Relaxed structures: Pbam Ca2SnO4(101) on R3m BaTiO3(11-20)

1 cell of Ca2SnO4(101) on 3 of BaTiO3(11-20), with [10-1] along [2-201]; the film is strained by +4.8% and +1.4% in the plane and −2.3% along its normal. The learned potential PET-MAD placed the film on the substrate, for up to three pairs of terminations. DFT then relaxed up to 6 Å on each side of the interface, with the rest of the substrate held and the rest of the film rigid, and the same atoms of each slab alone.

The interface (21 Ba, 26 Ca, 115 O, 13 Sn and 21 Ti atoms), relaxed in r2SCAN+rVV10:
196
Lattice="-3.9862 5.6645 0 -8.0184 -5.6645 0 0 0 51.2" pbc="T T F"
O -10.045 -1.433 6.61
O -6.043 -1.433 6.61
O -2.042 -1.433 6.61
Ba -8.023 -0.022 7.642
Ba -4.021 -0.022 7.642
Ba -4.006 5.642 7.642
O -8.06 -2.998 7.786
O -8.044 2.667 7.786
O -4.043 2.667 7.786
Ti -10.016 -2.634 7.865
Ti -6.014 -2.634 7.865
Ti -5.999 3.031 7.865
O -10.047 1.244 9.126
O -6.046 1.244 9.126
O -2.044 1.244 9.126
O -10.05 -1.507 9.277
O -6.048 -1.507 9.277
O -6.033 4.158 9.277
Ba -8.014 -2.841 10.64
O -8.079 -0.052 10.588
O -4.078 -0.052 10.588
O -0.076 -0.052 10.588
Ti -9.947 0.079 10.584
Ti -5.945 0.079 10.584
Ti -1.944 0.079 10.584
Ba -7.999 2.823 10.64
Ba -3.997 2.823 10.64
O -10.051 -1.495 12.04
O -6.049 -1.495 12.04
O -10.043 1.338 12.005
O -6.042 1.338 12.005
O -2.04 1.338 12.005
O -6.034 4.17 12.04
O -8.079 -2.893 13.436
Ti -9.973 -2.778 13.436
Ti -5.972 -2.778 13.436
Ba -8.006 -0.004 13.436
Ba -4.004 -0.004 13.436
O -8.064 2.771 13.436
O -4.062 2.771 13.436
Ti -5.956 2.886 13.436
Ba -3.989 5.661 13.436
O -10.051 -1.495 14.832
O -6.049 -1.495 14.832
O -6.034 4.17 14.832
O -10.043 1.338 14.867
O -6.042 1.338 14.867
O -2.04 1.338 14.867
Ba -8.013 -2.836 16.263
O -8.071 -0.061 16.263
O -4.07 -0.061 16.263
Ti -9.966 0.054 16.263
Ti -5.964 0.054 16.263
Ti -1.962 0.054 16.263
Ba -7.998 2.828 16.263
Ba -3.997 2.828 16.263
O -4.054 5.604 16.263
O -10.051 -1.495 17.694
O -6.049 -1.495 17.694
O -10.043 1.338 17.659
O -6.042 1.338 17.659
O -2.04 1.338 17.659
O -6.034 4.17 17.694
O -8.079 -2.893 19.09
Ti -9.973 -2.778 19.09
Ti -5.972 -2.778 19.09
Ba -8.006 -0.004 19.09
Ba -4.004 -0.004 19.09
O -8.064 2.771 19.09
O -4.062 2.771 19.09
Ti -5.956 2.886 19.09
Ba -3.989 5.661 19.09
O -10.047 -1.498 20.476
O -6.048 -1.495 20.481
O -2.045 1.341 20.509
O -6.046 1.359 20.54
O -6.043 4.169 20.474
O -10.037 1.338 20.559
Ba -8.008 -2.881 21.883
O -8.057 -0.08 21.933
O -0.1 -0.064 21.937
O -4.087 -0.047 21.915
Ti -5.947 0.094 21.915
Ti -1.962 0.063 21.897
Ba -8.01 2.801 21.862
Ba -3.981 2.83 21.933
Ti -9.929 -0.035 21.981
O -10.026 -1.479 23.271
O -6.01 -1.473 23.337
O -2.126 -1.452 23.285
O -2.066 1.333 23.288
O -10.02 1.269 23.437
O -6.083 1.259 23.373
Ti -5.944 -2.739 24.589
O -7.994 -3.052 24.684
O -4.205 2.709 24.694
Ti -6.034 3.024 24.665
Ti -9.876 -2.993 24.789
Ba -7.995 -0.107 24.794
O -8.067 2.603 24.753
Ba -3.972 5.507 24.798
Ba -4.018 0.012 24.889
O -9.959 -1.457 25.934
O -2.144 -1.495 26.019
O -2.121 1.439 26.033
O -6.115 -1.789 26.166
Ca -6.473 -3.535 27.637
O -11.444 0.117 27.704
Ca -1.71 0.164 27.774
Sn -9.846 -1.124 27.872
O -8.595 0.421 27.936
O -8.341 -2.482 28.401
O -4.121 -0.198 28.603
Ca -6.553 -0.547 28.689
O -5.478 3.913 28.895
Sn -3.404 -2.003 29.305
Ca -4.2 2.051 29.256
O -5.311 -2.631 29.39
O -10.415 -1.522 29.811
O -6.683 1.641 29.832
O -1.947 1.214 29.977
Ca -9.036 0.798 30.262
Sn -8.827 -2.824 30.427
Ca -4.406 5.056 30.565
O -7.69 -1.146 30.79
O -7.272 -4.154 31.134
O -3.221 -1.63 31.307
O -4.414 2.638 31.443
Ca -5.638 -2.013 31.659
Sn -6.339 2.112 31.871
Ca -3.095 0.665 31.978
O -8.277 1.579 32.243
O -9.381 -2.878 32.492
O -5.561 0.213 32.531
O -0.985 -0.22 32.82
Ca -8.157 -0.693 33.03
Sn -7.853 -4.235 33.205
Ca -3.513 3.551 33.381
O -6.698 -2.588 33.592
O -10.302 0.071 33.917
O -6.111 2.647 33.879
O -3.416 1.272 34.206
Ca -8.564 2.214 34.422
Sn -5.348 0.738 34.592
Ca -2.131 -0.741 34.762
O -7.281 0.204 34.979
O -8.414 -4.262 35.268
O -4.587 -1.171 35.306
O -3.998 4.061 35.595
Ca -7.183 -2.077 35.804
Sn -10.865 0.046 35.98
Ca -2.539 2.167 36.155
O -5.724 -3.971 36.367
O -9.328 -1.313 36.691
O -5.137 1.263 36.654
O -2.442 -0.112 36.98
Ca -7.59 0.83 37.197
Sn -4.374 -0.646 37.367
Ca -5.144 3.54 37.537
O -6.308 -1.18 37.754
O -11.426 0.019 38.042
O -7.599 3.11 38.08
O -3.024 2.677 38.369
Ca -6.21 -3.461 38.579
Sn -9.891 -1.338 38.754
Ca -1.565 0.783 38.93
O -8.737 0.309 39.141
O -4.163 -0.121 39.428
O -8.355 -2.697 39.466
O -5.431 4.176 39.715
Ca -6.6 -0.613 40.02
Sn -3.377 -2.021 40.107
Ca -4.105 2.125 40.282
O -5.267 -2.581 40.589
O -6.491 1.703 40.642
O -10.493 -1.423 40.8
O -2.085 1.244 41.125
Ca -9.269 0.734 41.416
Sn -8.952 -2.748 41.498
Ca -4.596 5.022 41.647
O -7.826 -1.11 41.929
O -7.423 -4.145 41.957
O -2.987 -1.587 42.159
Sn -6.259 2.026 42.646
O -4.388 2.781 42.633
Ca -5.376 -2.01 42.911
Ca -3.058 0.636 43.115
O -5.443 0.274 43.328
O -8.089 1.689 43.277
O -9.528 -3.011 43.543
Sn -7.701 -4.202 43.999
O -0.968 -0.107 43.999
Ca -7.993 -0.506 44.121
O -10.205 0.051 44.209
Ca -3.309 3.884 44.289
O -6.897 -2.514 44.588

The strained slab of Pbam Ca2SnO4(101) alone (26 Ca, 52 O and 13 Sn atoms), relaxed in r2SCAN+rVV10:
91
Lattice="-3.9862 5.6645 0 -8.0184 -5.6645 0 0 0 30.24" pbc="T T F"
O -2.844 2.615 6.517
Ca -6.435 -3.786 6.817
O -11.534 0.041 6.911
Ca -1.744 0.612 7.006
Sn -10.052 -1.368 7.109
O -8.776 0.202 7.103
O -8.233 -2.561 7.558
O -4.283 -0.178 7.778
O -5.638 4.076 7.815
Ca -6.677 -0.539 7.989
Ca -4.358 2.109 8.195
O -5.342 -2.68 8.46
Sn -3.472 -1.935 8.451
O -6.746 1.688 8.935
O -10.327 -1.43 9.144
O -1.906 1.21 9.181
Ca -9.121 0.746 9.447
Sn -8.796 -2.821 9.611
Ca -4.451 5.023 9.682
O -7.645 -1.146 9.973
O -7.258 -4.146 10.29
O -3.236 -1.608 10.446
O -4.461 2.676 10.506
Ca -5.624 -2.027 10.817
Sn -6.35 2.116 10.992
Ca -3.127 0.702 11.084
O -8.284 1.587 11.375
O -9.371 -2.871 11.658
O -5.566 0.217 11.667
O -0.99 -0.216 11.955
Ca -8.162 -0.69 12.165
Sn -7.858 -4.231 12.34
Ca -3.518 3.554 12.516
O -6.703 -2.584 12.727
O -6.116 2.65 13.014
O -10.307 0.075 13.052
O -3.421 1.276 13.341
Ca -8.569 2.218 13.557
Sn -5.353 0.741 13.727
Ca -2.136 -0.737 13.898
O -7.286 0.208 14.114
O -8.419 -4.258 14.403
O -4.592 -1.167 14.441
O -4.003 4.064 14.73
Ca -7.188 -2.073 14.939
Sn -10.87 0.05 15.115
Ca -2.544 2.171 15.29
O -5.729 -3.968 15.502
O -9.333 -1.309 15.826
O -5.142 1.267 15.789
O -2.447 -0.108 16.115
Ca -7.595 0.834 16.332
Sn -4.379 -0.642 16.502
Ca -5.149 3.543 16.672
O -6.313 -1.176 16.889
O -3.618 -2.551 17.215
O -11.431 0.023 17.177
O -3.029 2.681 17.504
Ca -6.215 -3.457 17.714
Sn -9.896 -1.334 17.889
Ca -1.57 0.787 18.065
O -8.742 0.313 18.276
O -8.36 -2.693 18.601
O -4.168 -0.117 18.563
O -5.436 4.18 18.85
Sn -3.382 -2.017 19.242
Ca -6.605 -0.61 19.155
Ca -4.11 2.129 19.417
O -5.272 -2.577 19.724
O -6.496 1.707 19.777
O -10.498 -1.419 19.936
O -2.09 1.248 20.26
Sn -8.957 -2.744 20.633
Ca -9.274 0.738 20.551
Ca -4.601 5.025 20.782
O -7.428 -4.141 21.093
O -7.831 -1.106 21.065
O -2.992 -1.584 21.294
Sn -6.264 2.03 21.781
O -4.393 2.785 21.768
Ca -5.381 -2.006 22.046
Ca -3.063 0.64 22.25
O -8.094 1.693 22.412
O -5.448 0.278 22.463
O -9.533 -3.008 22.678
Sn -7.706 -4.199 23.134
O -0.973 -0.103 23.134
Ca -7.998 -0.502 23.256
O -10.21 0.055 23.345
Ca -3.314 3.888 23.424
O -6.902 -2.511 23.723
